Relaxed structures from a DFT study of NO adsorbed on bare TiN(111), ending in Ti

They can include metastable forms and reference structures, such as a clean host or a free molecule. Learned potentials proposed many of the starting structures, and made any amorphous part.

A slab (N37O13Ti48, net moment 6.2 μB), relaxed in r2SCAN+rVV10 with the first 48 atoms held:
98
Lattice="10.3475 0 0 -5.1737 8.9612 0 0 0 25" pbc="T T F"
O 1.725 0 5
O 6.898 0 5
O -0.862 1.494 5
O 4.311 1.494 5
O 1.725 2.987 5
O 6.898 2.987 5
O -0.862 4.481 5
O 4.311 4.481 5
O -3.449 5.974 5
O 1.725 5.974 5
O -0.862 7.468 5
O 4.311 7.468 5
Ti 3.449 0 5.95
Ti 8.623 0 5.95
Ti 0.862 1.494 5.95
Ti 6.036 1.494 5.95
Ti -1.725 2.987 5.95
Ti 3.449 2.987 5.95
Ti 0.862 4.481 5.95
Ti 6.036 4.481 5.95
Ti -1.725 5.974 5.95
Ti 3.449 5.974 5.95
Ti -4.311 7.468 5.95
Ti 0.862 7.468 5.95
N 0 0 7.17
N 5.174 0 7.17
N 2.587 1.494 7.17
N 7.761 1.494 7.17
N 0 2.987 7.17
N 5.174 2.987 7.17
N -2.587 4.481 7.17
N 2.587 4.481 7.17
N 0 5.974 7.17
N 5.174 5.974 7.17
N -2.587 7.468 7.17
N 2.587 7.468 7.17
Ti 1.725 0 8.389
Ti 6.898 0 8.389
Ti -0.862 1.494 8.389
Ti 4.311 1.494 8.389
Ti 1.725 2.987 8.389
Ti 6.898 2.987 8.389
Ti -0.862 4.481 8.389
Ti 4.311 4.481 8.389
Ti -3.449 5.974 8.389
Ti 1.725 5.974 8.389
Ti -0.862 7.468 8.389
Ti 4.311 7.468 8.389
N 8.623 0.003 9.622
N 0.864 1.497 9.622
N 6.032 1.498 9.627
N -1.725 2.992 9.628
N 3.451 2.99 9.626
N 0.866 4.49 9.628
N 6.047 4.481 9.636
N -1.725 5.969 9.636
N 3.459 5.981 9.627
N -4.305 7.464 9.628
N 0.863 7.47 9.628
N -1.73 8.96 9.628
Ti -5.161 8.939 10.844
Ti 2.581 1.504 10.864
Ti 7.743 1.501 10.853
Ti 0.006 3.007 10.853
Ti 5.163 2.987 10.867
Ti -2.571 4.457 10.899
Ti 2.593 4.489 10.863
Ti 0.006 5.986 10.868
Ti 5.197 5.972 10.879
Ti -2.592 7.448 10.879
Ti 2.586 7.479 10.864
Ti -0.008 8.96 10.86
N -0.848 1.478 11.971
N 1.722 0.004 12.081
N 6.88 0.004 12.066
N 4.315 1.5 12.083
N 1.737 3.008 12.068
N 6.917 2.99 12.107
N -0.866 4.467 12.11
N 4.321 4.488 12.094
N -3.449 5.985 12.117
N 1.726 5.978 12.084
N -0.866 7.468 12.094
N 4.317 7.476 12.083
Ti 3.46 0.018 13.187
Ti 8.626 0.047 13.239
Ti 0.84 1.518 13.239
Ti 6.054 1.502 13.185
Ti 3.44 2.989 13.207
Ti 0.863 4.479 13.186
Ti 6.056 4.497 13.213
Ti -1.734 5.974 13.213
Ti 3.446 5.984 13.188
Ti 0.879 7.487 13.209
Ti -1.627 2.828 13.326
Ti -4.358 7.566 13.266
O -0.088 0.158 14.516
N -0.797 1.418 14.554

A slab (N37O13Ti48, net moment 3.2 μB), relaxed in rev-vdW-DF2 with the first 48 atoms held:
98
Lattice="10.362 0 0 -5.181 8.9737 0 0 0 25.035" pbc="T T F"
O 1.727 0 5.007
O 6.908 0 5.007
O -0.863 1.496 5.007
O 4.317 1.496 5.007
O 1.727 2.991 5.007
O 6.908 2.991 5.007
O -0.863 4.487 5.007
O 4.317 4.487 5.007
O -3.454 5.982 5.007
O 1.727 5.982 5.007
O -0.863 7.479 5.007
O 4.317 7.479 5.007
Ti 3.454 0 5.958
Ti 8.635 0 5.958
Ti 0.863 1.496 5.958
Ti 6.045 1.496 5.958
Ti -1.727 2.991 5.958
Ti 3.454 2.991 5.958
Ti 0.863 4.487 5.958
Ti 6.045 4.487 5.958
Ti -1.727 5.982 5.958
Ti 3.454 5.982 5.958
Ti -4.317 7.479 5.958
Ti 0.863 7.479 5.958
N 0 0 7.18
N 5.181 0 7.18
N 2.591 1.496 7.18
N 7.772 1.496 7.18
N 0 2.991 7.18
N 5.181 2.991 7.18
N -2.591 4.487 7.18
N 2.591 4.487 7.18
N 0 5.982 7.18
N 5.181 5.982 7.18
N -2.591 7.479 7.18
N 2.591 7.479 7.18
Ti 1.727 0 8.401
Ti 6.908 0 8.401
Ti -0.863 1.496 8.401
Ti 4.317 1.496 8.401
Ti 1.727 2.991 8.401
Ti 6.908 2.991 8.401
Ti -0.863 4.487 8.401
Ti 4.317 4.487 8.401
Ti -3.454 5.982 8.401
Ti 1.727 5.982 8.401
Ti -0.863 7.479 8.401
Ti 4.317 7.479 8.401
N 3.457 0.005 9.64
N 0.863 1.501 9.639
N 6.045 1.494 9.639
N -1.723 2.991 9.641
N 3.456 3.001 9.64
N 0.859 4.493 9.644
N 6.049 4.488 9.637
N -1.728 5.985 9.643
N 3.448 5.986 9.637
N -4.314 7.482 9.638
N 0.861 7.478 9.643
N 3.456 8.969 9.64
Ti 0.01 0.007 10.871
Ti 5.183 -0.001 10.886
Ti 2.593 1.506 10.873
Ti 7.774 1.487 10.871
Ti 0.001 2.994 10.885
Ti 5.19 2.986 10.871
Ti -2.586 4.477 10.876
Ti 2.579 4.5 10.885
Ti -0.019 5.984 10.889
Ti 5.165 5.983 10.853
Ti -2.587 7.49 10.877
Ti 2.576 7.468 10.885
N 1.731 0.012 12.104
N -0.86 1.498 12.108
N 4.321 1.499 12.107
N 1.728 3 12.117
N 6.913 2.984 12.103
N -0.87 4.497 12.129
N 4.324 4.49 12.094
N 1.736 5.987 12.138
N 6.897 5.986 12.061
N -0.872 7.474 12.128
N 4.324 7.481 12.093
N 1.728 8.97 12.118
Ti 3.449 0.01 13.2
Ti 8.638 0.013 13.199
Ti 0.87 1.482 13.207
Ti 6.052 1.522 13.207
Ti 3.46 2.993 13.199
Ti 8.631 2.996 13.201
Ti 0.87 4.506 13.213
Ti 0.868 7.473 13.214
Ti 6.051 4.531 13.27
Ti -1.791 5.989 13.254
Ti 3.586 5.989 13.307
Ti 6.047 7.446 13.27
N 5.126 5.986 14.475
O 6.506 5.99 14.745

A slab (N37O13Ti48, net moment 2.9 μB), relaxed in vdW-DF2 with the first 48 atoms held:
98
Lattice="10.6041 0 0 -5.3021 9.1834 0 0 0 25.62" pbc="T T F"
O 1.768 0 5.124
O 7.069 0 5.124
O -0.883 1.531 5.124
O 4.418 1.531 5.124
O 1.768 3.061 5.124
O 7.069 3.061 5.124
O -0.883 4.592 5.124
O 4.418 4.592 5.124
O -3.535 6.122 5.124
O 1.768 6.122 5.124
O -0.883 7.653 5.124
O 4.418 7.653 5.124
Ti 3.534 0 6.098
Ti 8.837 0 6.098
Ti 0.883 1.531 6.098
Ti 6.186 1.531 6.098
Ti -1.768 3.061 6.098
Ti 3.534 3.061 6.098
Ti 0.883 4.592 6.098
Ti 6.186 4.592 6.098
Ti -1.768 6.122 6.098
Ti 3.534 6.122 6.098
Ti -4.418 7.653 6.098
Ti 0.883 7.653 6.098
N 0 0 7.348
N 5.302 0 7.348
N 2.651 1.531 7.348
N 7.953 1.531 7.348
N 0 3.061 7.348
N 5.302 3.061 7.348
N -2.651 4.592 7.348
N 2.651 4.592 7.348
N 0 6.122 7.348
N 5.302 6.122 7.348
N -2.651 7.653 7.348
N 2.651 7.653 7.348
Ti 1.768 0 8.597
Ti 7.069 0 8.597
Ti -0.883 1.531 8.597
Ti 4.418 1.531 8.597
Ti 1.768 3.061 8.597
Ti 7.069 3.061 8.597
Ti -0.883 4.592 8.597
Ti 4.418 4.592 8.597
Ti -3.535 6.122 8.597
Ti 1.768 6.122 8.597
Ti -0.883 7.653 8.597
Ti 4.418 7.653 8.597
N 3.537 0.003 9.862
N 0.883 1.534 9.861
N 6.185 1.53 9.861
N -1.765 3.062 9.862
N 3.537 3.071 9.862
N 0.879 4.597 9.866
N 6.189 4.594 9.861
N -1.771 6.124 9.865
N 3.531 6.125 9.861
N -4.416 7.655 9.861
N 0.88 7.652 9.865
N 3.537 9.178 9.862
Ti 0.01 0.005 11.122
Ti 5.305 0.002 11.136
Ti 2.654 1.542 11.12
Ti 7.956 1.52 11.119
Ti 0.002 3.06 11.136
Ti 5.311 3.058 11.122
Ti 2.637 4.605 11.134
Ti 7.956 4.582 11.129
Ti -0.025 6.123 11.136
Ti 5.287 6.122 11.114
Ti 2.634 7.641 11.135
Ti -2.649 7.663 11.13
N 7.058 6.125 12.343
N 1.769 0.011 12.383
N -0.88 1.534 12.39
N 4.421 1.532 12.39
N 1.767 3.069 12.4
N 7.072 3.054 12.382
N -0.888 4.601 12.408
N 4.424 4.593 12.377
N 1.773 6.125 12.416
N -0.89 7.649 12.408
N 4.423 7.657 12.376
N 1.767 9.18 12.401
Ti 3.526 0.004 13.505
Ti 8.84 0.015 13.502
Ti 0.891 1.508 13.514
Ti 6.194 1.565 13.514
Ti 3.54 3.059 13.502
Ti 8.828 3.07 13.506
Ti 0.892 4.614 13.517
Ti 0.891 7.644 13.518
Ti 6.196 4.629 13.607
Ti -1.832 6.128 13.565
Ti 3.663 6.128 13.629
Ti 6.192 7.627 13.607
N 5.226 6.125 14.799
O 6.641 6.13 15.096

A slab (N37O13Ti48, net moment 4.5 μB), relaxed in RPBE with the first 48 atoms held:
98
Lattice="10.4686 0 0 -5.2343 9.066 0 0 0 25.2925" pbc="T T F"
O 1.745 0 5.059
O 6.979 0 5.059
O -0.872 1.512 5.059
O 4.361 1.512 5.059
O 1.745 3.022 5.059
O 6.979 3.022 5.059
O -0.872 4.533 5.059
O 4.361 4.533 5.059
O -3.489 6.044 5.059
O 1.745 6.044 5.059
O -0.872 7.555 5.059
O 4.361 7.555 5.059
Ti 3.489 0 6.02
Ti 8.724 0 6.02
Ti 0.872 1.512 6.02
Ti 6.107 1.512 6.02
Ti -1.745 3.022 6.02
Ti 3.489 3.022 6.02
Ti 0.872 4.533 6.02
Ti 6.107 4.533 6.02
Ti -1.745 6.044 6.02
Ti 3.489 6.044 6.02
Ti -4.361 7.555 6.02
Ti 0.872 7.555 6.02
N 0 0 7.254
N 5.234 0 7.254
N 2.617 1.512 7.254
N 7.852 1.512 7.254
N 0 3.022 7.254
N 5.234 3.022 7.254
N -2.617 4.533 7.254
N 2.617 4.533 7.254
N 0 6.044 7.254
N 5.234 6.044 7.254
N -2.617 7.555 7.254
N 2.617 7.555 7.254
Ti 1.745 0 8.487
Ti 6.979 0 8.487
Ti -0.872 1.512 8.487
Ti 4.361 1.512 8.487
Ti 1.745 3.022 8.487
Ti 6.979 3.022 8.487
Ti -0.872 4.533 8.487
Ti 4.361 4.533 8.487
Ti -3.489 6.044 8.487
Ti 1.745 6.044 8.487
Ti -0.872 7.555 8.487
Ti 4.361 7.555 8.487
N 3.492 0.004 9.741
N 0.872 1.516 9.739
N 6.106 1.511 9.739
N -1.742 3.024 9.741
N 3.492 3.031 9.739
N 0.869 4.539 9.742
N 6.111 4.535 9.738
N -1.748 6.047 9.742
N 3.484 6.047 9.737
N -4.359 7.558 9.739
N 0.87 7.555 9.741
N 3.492 9.062 9.739
Ti 0.011 0.006 10.984
Ti 5.236 0 11
Ti 2.62 1.521 10.984
Ti 7.854 1.503 10.983
Ti 0.001 3.023 10.999
Ti 5.244 3.018 10.985
Ti 2.604 4.545 10.995
Ti 7.852 4.524 10.993
Ti -0.019 6.045 10.994
Ti 5.219 6.044 10.968
Ti 2.602 7.545 10.995
Ti -2.618 7.566 10.994
N 1.747 0.009 12.231
N 6.979 -0.001 12.239
N -0.869 1.515 12.232
N 4.365 1.514 12.232
N 1.745 3.029 12.239
N 6.982 3.019 12.23
N -0.875 4.542 12.246
N 4.367 4.535 12.222
N 6.972 6.048 12.203
N -0.877 7.554 12.245
N 4.367 7.559 12.22
N 1.751 6.048 12.253
Ti 3.484 0.007 13.335
Ti 8.724 0.018 13.328
Ti 0.88 1.493 13.34
Ti 6.116 1.544 13.341
Ti -1.75 3.031 13.336
Ti 3.492 3.02 13.329
Ti 0.883 4.556 13.344
Ti 0.882 7.549 13.345
Ti 6.105 4.588 13.417
Ti -1.776 6.051 13.373
Ti 3.618 6.051 13.438
Ti 6.101 7.514 13.418
N 5.129 6.049 14.634
O 6.494 6.052 14.944
